Relaxed structures from a DFT study of these cases:
- the reaction C2H3O2* + H2 → AcOH + H* at a full inhibitor layer of acetic acid (bound by AcOH + OH* → C2H3O2* + H2O; 4.1 per nm²) on amorphous TiO2 with 4.1 OH per nm²
- H2 adsorbed on a full inhibitor layer of acetic acid (bound by AcOH + OH* → C2H3O2* + H2O; 4.1 per nm²) on amorphous TiO2 with 4.1 OH per nm²

They can include metastable forms and reference structures, such as a clean host or a free molecule. Learned potentials proposed many of the starting structures, and made any amorphous part.

A slab (C12H18O81Ti36), relaxed in r2SCAN+rVV10 with the first 47 atoms held:
147
Lattice="13 0 0 -6.5 11.2583 0 0 0 30" pbc="T T F"
O 7.145 3.862 6
O -3.152 5.491 6.403
O 4.19 3.112 6.476
O 3.922 0.177 6.751
Ti 8.773 4.061 6.781
O -2.293 8.465 6.923
O 9.6 2.466 7.042
Ti 5.65 3.967 7.07
Ti -2.344 6.75 7.475
Ti 3.905 1.723 7.724
O 5.365 5.664 7.66
Ti -2.189 10.043 7.885
O -0.652 6.258 7.987
Ti 9.406 1.253 8.396
O 8.118 4.448 8.43
O 4.618 8.38 8.356
O 4.009 11.092 8.418
O 5.609 2.754 8.466
O 7.615 0.843 8.588
O 2.293 1.978 8.579
O -0.467 9.516 8.633
O -3.709 9.711 8.83
Ti 5.281 6.845 9.042
O 4.681 0.531 9.054
O -3.212 6.684 9.059
O 7.301 7.459 9.077
O 1.489 4.777 9.332
O 6.505 10.214 9.357
Ti 4.756 9.804 9.48
Ti 6.247 1.338 9.596
Ti 8.244 5.801 9.605
Ti 0.101 5.889 9.558
Ti -5.105 9.102 9.731
O 9.809 2.031 9.945
O 3.756 6.204 9.909
Ti 1.299 1.832 10.098
Ti 0.307 9.35 10.187
O 2.165 9.78 10.227
O -0.526 1.768 10.281
O 6.402 5.481 10.282
O 0.693 7.411 10.531
Ti 2.87 4.807 10.566
O -1.097 5.112 10.661
O 4.293 3.589 10.766
O 5.373 8.192 10.752
O -0.17 11.157 10.923
O 1.778 0.325 10.963
O 8.953 4.97 11.124
Ti 10.961 1.421 11.193
O 6.764 2.585 11.184
O 4.351 10.739 11.24
O 1.826 3.091 11.312
O -1.356 8.937 11.302
O -4.363 8.712 11.396
Ti 5.789 4.272 11.451
Ti -2.415 4.833 11.858
Ti 2.642 10.218 11.929
O 1.959 5.509 12.095
O 8.822 0.795 12.215
O 10.854 2.939 12.255
O 4.694 5.744 12.294
Ti 1.567 7.329 12.274
O 3.156 8.157 12.333
Ti -2.832 8.532 12.291
O 0.93 9.328 12.335
Ti 5.168 7.678 12.422
O -2.46 6.7 12.497
Ti 2.323 0.202 12.729
Ti -0.676 10.365 12.685
Ti 7.474 1.857 12.794
O -2.582 10.535 12.787
O 6.859 7.232 12.967
Ti 1.825 3.511 13.168
O 6.106 4.037 13.411
O 6.306 0.702 13.481
O 5.535 9.301 13.499
O 11.435 0.942 13.604
O 2.305 1.788 13.582
O 0.173 3.717 13.699
O -5.182 10.4 13.696
O -2.278 4.685 13.791
O -3.71 8.168 14.042
Ti 7.451 8.585 14.019
O 3.015 10.052 13.984
Ti -1.434 2.841 14.12
Ti 4.632 5.154 14.067
O 1.244 7.363 14.11
O -0.888 9.061 14.116
O 8.184 2.715 14.303
O 3.117 4.291 14.285
Ti -3.011 6.318 14.334
O 4.283 7.063 14.367
Ti 4.767 10.649 14.532
O 8.368 5.613 14.799
Ti 2.912 8.385 14.845
Ti 7.205 4.285 15.146
Ti -0.268 7.86 15.286
O -0.001 2.029 15.545
O -1.705 6.808 15.485
O 10.555 2.86 15.606
O 5.716 5.449 15.632
H 4.05 1.04 15.68
O 5.82 2.757 15.743
O 6.862 8.091 15.697
H -1.348 10.902 15.849
O 6.181 11.082 15.803
O 4.291 8.976 15.901
C 0.321 0.922 16.002
O 1.418 9.16 16.018
O 10.07 0.29 16.136
C 6.064 1.567 16.061
Ti 8.914 2.274 16.112
Ti 5.32 7.336 16.115
C 4.904 0.636 16.217
O 7.24 1.109 16.28
O 2.909 6.878 16.391
O 0.73 6.483 16.573
H -4.39 11.197 16.573
O 8.099 3.722 16.681
H 2.12 1.71 16.847
C 1.923 6.167 16.781
C 1.524 0.803 16.885
O -0.475 8.917 17.029
C 0.73 9.277 17.101
H 4.657 0.547 17.278
H 3.195 4.517 17.278
C 10.192 0.486 17.393
H 1.434 4.181 17.353
C 2.216 4.914 17.546
H 1.2 0.617 17.912
O 9.531 1.452 17.886
H 4.79 9.964 17.869
O 5.372 7.192 17.954
H 1.484 10.845 18.265
C 4.558 10.935 18.29
H 11.985 0.233 18.444
C 1.329 9.768 18.356
H 2.291 9.274 18.513
H 2.209 5.158 18.612
C 4.641 6.9 19.031
H 5.251 4.857 19.095
H 0.659 9.568 19.187
H 4.072 10.844 19.26
O 3.681 7.557 19.364
C 5.16 5.705 19.776
H 6.167 5.92 20.138
H 4.508 5.463 20.611

A slab (C12H20O81Ti36), relaxed in r2SCAN+rVV10 with the first 47 atoms held:
149
Lattice="13 0 0 -6.5 11.2583 0 0 0 30" pbc="T T F"
O 7.145 3.862 6
O -3.152 5.491 6.403
O 4.19 3.112 6.476
O 3.922 0.177 6.751
Ti 8.773 4.061 6.781
O -2.293 8.465 6.923
O 9.6 2.466 7.042
Ti 5.65 3.967 7.07
Ti -2.344 6.75 7.475
Ti 3.905 1.723 7.724
O 5.365 5.664 7.66
Ti -2.189 10.043 7.885
O -0.652 6.258 7.987
Ti 9.406 1.253 8.396
O 8.118 4.448 8.43
O 4.618 8.38 8.356
O 4.009 11.092 8.418
O 5.609 2.754 8.466
O 7.615 0.843 8.588
O 2.293 1.978 8.579
O -0.467 9.516 8.633
O -3.709 9.711 8.83
Ti 5.281 6.845 9.042
O 4.681 0.531 9.054
O -3.212 6.684 9.059
O 7.301 7.459 9.077
O 1.489 4.777 9.332
O 6.505 10.214 9.357
Ti 4.756 9.804 9.48
Ti 6.247 1.338 9.596
Ti 8.244 5.801 9.605
Ti 0.101 5.889 9.558
Ti -5.105 9.102 9.731
O 9.809 2.031 9.945
O 3.756 6.204 9.909
Ti 1.299 1.832 10.098
Ti 0.307 9.35 10.187
O 2.165 9.78 10.227
O -0.526 1.768 10.281
O 6.402 5.481 10.282
O 0.693 7.411 10.531
Ti 2.87 4.807 10.566
O -1.097 5.112 10.661
O 4.293 3.589 10.766
O 5.373 8.192 10.752
O -0.17 11.157 10.923
O 1.778 0.325 10.963
O 8.953 4.972 11.126
Ti 10.961 1.424 11.194
O 6.763 2.584 11.182
O 4.348 10.742 11.241
O 1.827 3.091 11.311
O -1.356 8.938 11.301
Ti 5.791 4.27 11.449
O -4.359 8.712 11.395
Ti -2.415 4.836 11.859
Ti 2.638 10.232 11.931
O 1.96 5.51 12.094
O 8.818 0.805 12.212
O 10.852 2.943 12.254
O 4.698 5.741 12.295
Ti 1.567 7.328 12.272
Ti -2.83 8.533 12.294
O 0.932 9.33 12.336
Ti 5.173 7.674 12.422
O 3.158 8.16 12.367
O -2.458 6.701 12.501
Ti 2.322 0.203 12.729
Ti -0.677 10.366 12.682
Ti 7.468 1.865 12.798
O -2.582 10.538 12.787
O 6.864 7.232 12.965
Ti 1.822 3.514 13.165
O 6.11 4.028 13.411
O 6.305 0.704 13.48
O 5.536 9.301 13.496
O 11.438 0.947 13.597
O 2.296 1.79 13.583
O 0.167 3.726 13.688
O -5.182 10.399 13.694
O -2.284 4.685 13.794
O -3.711 8.167 14.045
Ti 7.451 8.586 14.021
O 3.02 10.073 13.977
Ti -1.435 2.844 14.118
Ti 4.637 5.146 14.067
O 1.239 7.355 14.101
O -0.895 9.053 14.106
O 8.185 2.715 14.31
O 3.117 4.29 14.283
Ti -3.012 6.319 14.337
O 4.294 7.056 14.364
Ti 4.773 10.653 14.527
O 8.367 5.612 14.807
Ti 2.921 8.386 14.81
Ti 7.207 4.282 15.153
Ti -0.268 7.857 15.279
O -0.007 2.043 15.529
O -1.706 6.806 15.488
O 10.554 2.86 15.609
O 5.715 5.444 15.634
H 4.049 1.022 15.68
O 5.817 2.75 15.748
O 6.856 8.092 15.696
H -1.342 10.892 15.85
O 6.191 11.096 15.8
O 4.288 8.978 15.883
C 0.316 0.942 16.003
O 1.417 9.158 15.988
O 10.081 0.29 16.133
C 6.063 1.56 16.063
Ti 8.914 2.269 16.117
Ti 5.313 7.335 16.112
C 4.906 0.625 16.217
O 7.24 1.104 16.28
O 2.912 6.887 16.375
O 0.736 6.477 16.559
O 8.099 3.716 16.688
H 2.159 1.708 16.752
C 1.931 6.168 16.765
H -4.481 11.175 16.777
C 1.498 0.862 16.92
O -0.462 8.914 17.021
C 0.746 9.268 17.082
H 4.66 0.534 17.279
H 1.465 4.174 17.324
H 3.221 4.532 17.264
C 10.2 0.481 17.39
C 2.235 4.915 17.526
H 4.867 9.993 17.839
O 9.529 1.437 17.886
H -0.989 3.162 17.873
H 1.141 0.895 17.953
O 5.365 7.194 17.952
C 1.362 9.739 18.335
H 1.511 10.818 18.261
C 4.577 10.937 18.284
H 11.968 0.277 18.489
H 2.327 9.245 18.471
H -0.773 3.118 18.584
H 2.215 5.154 18.593
H 5.265 4.834 19.034
C 4.641 6.875 19.025
H 0.705 9.522 19.172
H 4.068 10.788 19.235
O 3.683 7.522 19.38
C 5.167 5.663 19.738
H 6.172 5.875 20.107
H 4.515 5.394 20.565

A slab (C12H20O81Ti36), relaxed in r2SCAN+rVV10 with the first 47 atoms held:
149
Lattice="13 0 0 -6.5 11.2583 0 0 0 30" pbc="T T F"
O 7.145 3.862 6
O -3.152 5.491 6.403
O 4.19 3.112 6.476
O 3.922 0.177 6.751
Ti 8.773 4.061 6.781
O -2.293 8.465 6.923
O 9.6 2.466 7.042
Ti 5.65 3.967 7.07
Ti -2.344 6.75 7.475
Ti 3.905 1.723 7.724
O 5.365 5.664 7.66
Ti -2.189 10.043 7.885
O -0.652 6.258 7.987
Ti 9.406 1.253 8.396
O 8.118 4.448 8.43
O 4.618 8.38 8.356
O 4.009 11.092 8.418
O 5.609 2.754 8.466
O 7.615 0.843 8.588
O 2.293 1.978 8.579
O -0.467 9.516 8.633
O -3.709 9.711 8.83
Ti 5.281 6.845 9.042
O 4.681 0.531 9.054
O -3.212 6.684 9.059
O 7.301 7.459 9.077
O 1.489 4.777 9.332
O 6.505 10.214 9.357
Ti 4.756 9.804 9.48
Ti 6.247 1.338 9.596
Ti 8.244 5.801 9.605
Ti 0.101 5.889 9.558
Ti -5.105 9.102 9.731
O 9.809 2.031 9.945
O 3.756 6.204 9.909
Ti 1.299 1.832 10.098
Ti 0.307 9.35 10.187
O 2.165 9.78 10.227
O -0.526 1.768 10.281
O 6.402 5.481 10.282
O 0.693 7.411 10.531
Ti 2.87 4.807 10.566
O -1.097 5.112 10.661
O 4.293 3.589 10.766
O 5.373 8.192 10.752
O -0.17 11.157 10.923
O 1.778 0.325 10.963
O 8.953 4.971 11.124
Ti 10.961 1.423 11.194
O 6.764 2.584 11.183
O 4.35 10.74 11.24
O 1.826 3.091 11.312
O -1.356 8.937 11.301
O -4.361 8.713 11.396
Ti 5.79 4.271 11.451
Ti -2.415 4.834 11.858
Ti 2.641 10.223 11.93
O 1.959 5.509 12.095
O 8.821 0.799 12.213
O 10.854 2.941 12.255
O 4.696 5.743 12.294
Ti 1.566 7.328 12.273
O 3.157 8.158 12.348
Ti -2.831 8.533 12.291
O 0.931 9.329 12.335
Ti 5.17 7.676 12.422
O -2.459 6.7 12.498
Ti 2.323 0.202 12.729
Ti -0.676 10.366 12.684
Ti 7.473 1.86 12.796
O -2.582 10.537 12.787
O 6.862 7.232 12.965
Ti 1.825 3.512 13.167
O 6.108 4.033 13.411
O 6.306 0.702 13.481
O 5.535 9.301 13.497
O 11.437 0.944 13.602
O 2.303 1.789 13.583
O 0.172 3.719 13.698
O -5.182 10.4 13.696
O -2.278 4.685 13.792
O -3.71 8.167 14.043
Ti 7.451 8.585 14.019
O 3.016 10.061 13.981
Ti -1.433 2.841 14.12
Ti 4.634 5.15 14.068
O 1.241 7.36 14.106
O -0.892 9.057 14.111
O 8.184 2.715 14.306
O 3.118 4.29 14.284
Ti -3.011 6.318 14.335
O 4.288 7.059 14.365
Ti 4.769 10.649 14.531
O 8.368 5.613 14.801
Ti 2.914 8.385 14.829
Ti 7.207 4.283 15.148
Ti -0.269 7.86 15.283
O -0.002 2.032 15.543
O -1.707 6.809 15.487
O 10.555 2.859 15.605
O 5.716 5.447 15.633
H 4.053 1.034 15.68
O 5.82 2.755 15.746
O 6.86 8.09 15.696
O 6.183 11.085 15.802
O 4.289 8.976 15.893
H -1.343 10.898 15.851
C 0.321 0.925 16.002
O 1.418 9.159 16.004
O 10.072 0.29 16.137
C 6.065 1.565 16.063
Ti 8.916 2.272 16.116
Ti 5.317 7.336 16.113
C 4.907 0.632 16.218
O 7.242 1.108 16.282
O 2.909 6.879 16.383
O 0.731 6.484 16.567
H -4.406 11.188 16.61
O 8.1 3.72 16.683
H 2.131 1.71 16.823
C 1.924 6.168 16.773
C 1.521 0.813 16.89
O -0.469 8.919 17.024
C 0.738 9.273 17.093
H 4.658 0.543 17.279
H 1.451 4.17 17.305
H 3.207 4.53 17.29
C 10.196 0.485 17.394
C 2.216 4.91 17.532
H 1.192 0.67 17.922
O 9.535 1.45 17.888
H 4.797 9.964 17.865
O 5.368 7.191 17.953
C 1.346 9.749 18.348
H 1.491 10.829 18.274
C 4.565 10.934 18.289
H 11.993 0.232 18.439
H 2.313 9.261 18.49
H 2.169 5.141 18.6
H 5.292 4.841 19.041
C 4.64 6.873 19.022
H 0.685 9.532 19.183
H 4.083 10.842 19.26
O 3.677 7.519 19.369
C 5.164 5.666 19.744
H 6.155 5.892 20.14
H 4.496 5.386 20.554
H 3.022 9.257 21.165
H 2.819 9.848 21.569

A slab (C12H18O81Ti36), relaxed in r2SCAN+rVV10 with the first 47 atoms held:
147
Lattice="13 0 0 -6.5 11.2583 0 0 0 30" pbc="T T F"
O 7.145 3.862 6
O -3.152 5.491 6.403
O 4.19 3.112 6.476
O 3.922 0.177 6.751
Ti 8.773 4.061 6.781
O -2.293 8.465 6.923
O 9.6 2.466 7.042
Ti 5.65 3.967 7.07
Ti -2.344 6.75 7.475
Ti 3.905 1.723 7.724
O 5.365 5.664 7.66
Ti -2.189 10.043 7.885
O -0.652 6.258 7.987
Ti 9.406 1.253 8.396
O 8.118 4.448 8.43
O 4.618 8.38 8.356
O 4.009 11.092 8.418
O 5.609 2.754 8.466
O 7.615 0.843 8.588
O 2.293 1.978 8.579
O -0.467 9.516 8.633
O -3.709 9.711 8.83
Ti 5.281 6.845 9.042
O 4.681 0.531 9.054
O -3.212 6.684 9.059
O 7.301 7.459 9.077
O 1.489 4.777 9.332
O 6.505 10.214 9.357
Ti 4.756 9.804 9.48
Ti 6.247 1.338 9.596
Ti 8.244 5.801 9.605
Ti 0.101 5.889 9.558
Ti -5.105 9.102 9.731
O 9.809 2.031 9.945
O 3.756 6.204 9.909
Ti 1.299 1.832 10.098
Ti 0.307 9.35 10.187
O 2.165 9.78 10.227
O -0.526 1.768 10.281
O 6.402 5.481 10.282
O 0.693 7.411 10.531
Ti 2.87 4.807 10.566
O -1.097 5.112 10.661
O 4.293 3.589 10.766
O 5.373 8.192 10.752
O -0.17 11.157 10.923
O 1.778 0.325 10.963
O 8.955 4.983 11.13
Ti 10.963 1.412 11.194
O 6.768 2.582 11.171
O 4.351 10.732 11.238
O 1.828 3.085 11.316
O -1.368 8.945 11.284
O -4.343 8.693 11.388
Ti 5.793 4.272 11.456
Ti -2.411 4.844 11.86
Ti 2.643 10.178 11.944
O 1.968 5.499 12.101
O 8.819 0.767 12.231
O 10.855 2.945 12.248
O 4.686 5.747 12.333
Ti 1.571 7.314 12.254
O 3.157 8.143 12.252
Ti -2.823 8.54 12.312
O 0.915 9.357 12.343
Ti 5.135 7.679 12.413
O -2.426 6.706 12.511
Ti -0.693 10.417 12.628
Ti 2.285 0.177 12.732
Ti 7.489 1.858 12.787
O -2.594 10.571 12.752
O 6.822 7.2 12.985
Ti 1.844 3.489 13.175
O 6.151 4.04 13.392
O 6.299 0.718 13.475
O 11.457 0.932 13.526
O 5.5 9.246 13.548
O 2.261 1.759 13.595
O 0.202 3.726 13.739
O -5.2 10.339 13.675
O -2.234 4.685 13.788
O 1.141 7.392 14.041
O 3.054 9.971 14.018
Ti -1.416 2.861 14.097
Ti 4.649 5.149 14.102
O -3.711 8.134 14.067
Ti 7.417 8.526 14.058
O -1.038 9.064 14.053
O 8.229 2.697 14.285
O 3.165 4.223 14.278
Ti -2.932 6.334 14.358
O 4.124 6.986 14.518
Ti 4.765 10.687 14.475
O 8.462 5.606 14.806
Ti 2.875 8.359 15.026
Ti 7.269 4.289 15.105
Ti -0.272 7.976 15.176
O 0.017 1.979 15.535
O -1.543 6.748 15.482
O 10.591 2.832 15.584
O 5.835 5.444 15.591
H 4.063 1.089 15.732
O 5.863 2.773 15.713
O 6.78 8.063 15.702
O 6.187 11.03 15.748
O 1.267 9.4 15.9
H -1.347 10.94 15.867
C 0.327 0.866 15.982
O 10.127 0.24 16.113
C 6.092 1.593 16.061
Ti 8.938 2.261 16.108
C 4.925 0.676 16.247
O 4.125 8.782 16.196
O 7.264 1.125 16.287
Ti 5.304 7.22 16.284
O 1.879 7.049 16.36
H -4.335 11.201 16.456
O 8.151 3.714 16.661
H 1.284 4.338 16.687
C 1.517 0.713 16.877
H 2.054 1.652 16.975
C 2.446 6.069 16.96
O 3.686 5.967 17.053
O -0.451 8.783 17.061
C 0.693 9.313 17.055
H 4.704 0.587 17.314
C 10.273 0.469 17.362
C 1.554 5.005 17.514
O 9.592 1.423 17.85
H 5.127 10.109 17.797
H 1.193 0.352 17.854
H 0.631 5.435 17.9
O 5.694 7.295 18.096
H 1.496 10.853 18.226
H 2.071 4.429 18.277
C 1.355 9.772 18.288
C 4.677 10.973 18.268
H 2.336 9.293 18.363
H 11.944 0.412 18.613
C 4.958 7.162 19.204
H 0.75 9.523 19.155
H 4.113 10.67 19.15
H 5.334 5.109 19.539
O 4.016 7.883 19.45
C 5.433 6.048 20.087
H 6.494 6.175 20.306
H 4.853 6.014 21.004

A slab (C10H16O79Ti36), relaxed in r2SCAN+rVV10 with the first 47 atoms held:
141
Lattice="13 0 0 -6.5 11.2583 0 0 0 30" pbc="T T F"
O 7.145 3.862 6
O -3.152 5.491 6.403
O 4.19 3.112 6.476
O 3.922 0.177 6.751
Ti 8.773 4.061 6.781
O -2.293 8.465 6.923
O 9.6 2.466 7.042
Ti 5.65 3.967 7.07
Ti -2.344 6.75 7.475
Ti 3.905 1.723 7.724
O 5.365 5.664 7.66
Ti -2.189 10.043 7.885
O -0.652 6.258 7.987
Ti 9.406 1.253 8.396
O 8.118 4.448 8.43
O 4.618 8.38 8.356
O 4.009 11.092 8.418
O 5.609 2.754 8.466
O 7.615 0.843 8.588
O 2.293 1.978 8.579
O -0.467 9.516 8.633
O -3.709 9.711 8.83
Ti 5.281 6.845 9.042
O 4.681 0.531 9.054
O -3.212 6.684 9.059
O 7.301 7.459 9.077
O 1.489 4.777 9.332
O 6.505 10.214 9.357
Ti 4.756 9.804 9.48
Ti 6.247 1.338 9.596
Ti 8.244 5.801 9.605
Ti 0.101 5.889 9.558
Ti -5.105 9.102 9.731
O 9.809 2.031 9.945
O 3.756 6.204 9.909
Ti 1.299 1.832 10.098
Ti 0.307 9.35 10.187
O 2.165 9.78 10.227
O -0.526 1.768 10.281
O 6.402 5.481 10.282
O 0.693 7.411 10.531
Ti 2.87 4.807 10.566
O -1.097 5.112 10.661
O 4.293 3.589 10.766
O 5.373 8.192 10.752
O -0.17 11.157 10.923
O 1.778 0.325 10.963
O 8.954 4.983 11.131
Ti 10.962 1.423 11.199
O 6.76 2.58 11.159
O 4.334 10.74 11.241
O 1.835 3.086 11.313
O -1.366 8.951 11.267
Ti 5.798 4.265 11.446
O -4.341 8.706 11.393
Ti -2.41 4.84 11.862
Ti 2.621 10.267 11.966
O 1.967 5.506 12.096
O 8.792 0.837 12.193
O 10.858 2.948 12.251
O 4.701 5.715 12.347
Ti 1.551 7.307 12.256
Ti -2.806 8.541 12.306
Ti 5.15 7.653 12.409
O 0.912 9.357 12.356
O -2.418 6.708 12.503
O 3.146 8.125 12.455
Ti -0.693 10.437 12.613
Ti 2.281 0.173 12.725
O -2.59 10.589 12.737
Ti 7.46 1.918 12.816
O 6.836 7.187 12.964
Ti 1.838 3.475 13.172
O 6.196 3.984 13.381
O 6.301 0.735 13.476
O 11.461 0.934 13.542
O 5.484 9.218 13.532
O 2.24 1.744 13.594
O 0.189 3.726 13.701
O -5.22 10.342 13.664
O -2.243 4.686 13.79
Ti 7.447 8.531 14.019
O -1.081 9.049 14
O 3.026 10.13 13.954
Ti -1.402 2.832 14.106
Ti 4.684 5.069 14.104
O 1.112 7.315 14.051
O -3.701 8.141 14.052
O 8.25 2.702 14.323
O 3.194 4.163 14.256
Ti -2.924 6.328 14.352
O 4.149 6.888 14.538
Ti 4.739 10.655 14.482
O 8.464 5.624 14.819
Ti 2.89 8.301 14.795
Ti 7.3 4.297 15.146
Ti -0.295 7.995 15.132
O 0.015 1.984 15.501
O -1.551 6.767 15.481
O 10.604 2.849 15.602
O 5.844 5.444 15.597
H 4.099 1.071 15.689
O 5.878 2.784 15.735
O 6.865 8.078 15.687
O 1.269 9.432 15.764
O 6.177 11.042 15.762
H -1.31 10.935 15.925
C 0.33 0.872 15.956
O 4.222 8.853 15.973
O 10.115 0.27 16.145
C 6.109 1.603 16.086
Ti 8.969 2.271 16.13
Ti 5.319 7.316 16.139
H 2.223 7.4 16.092
C 4.942 0.683 16.255
O 7.279 1.142 16.326
H -4.313 11.225 16.375
O 8.173 3.731 16.692
C 1.551 0.739 16.81
H 2.083 1.684 16.876
C 0.771 9.314 16.939
O -0.364 8.757 17.022
H 4.672 0.638 17.313
C 10.282 0.495 17.39
O 4.021 6.259 17.55
H 1.269 0.388 17.804
H 5.035 10.056 17.818
O 9.622 1.453 17.895
O 5.816 7.354 18.102
H 2.523 9.402 18.074
C 1.494 9.757 18.147
H 1.5 10.848 18.162
C 4.699 10.98 18.273
C 4.832 6.595 18.445
H 12.061 0.358 18.486
H 1.008 9.374 19.04
H 4.196 10.808 19.224
C 4.714 6.14 19.857
H 3.773 5.622 20.019
H 5.549 5.47 20.073
H 4.81 6.994 20.527
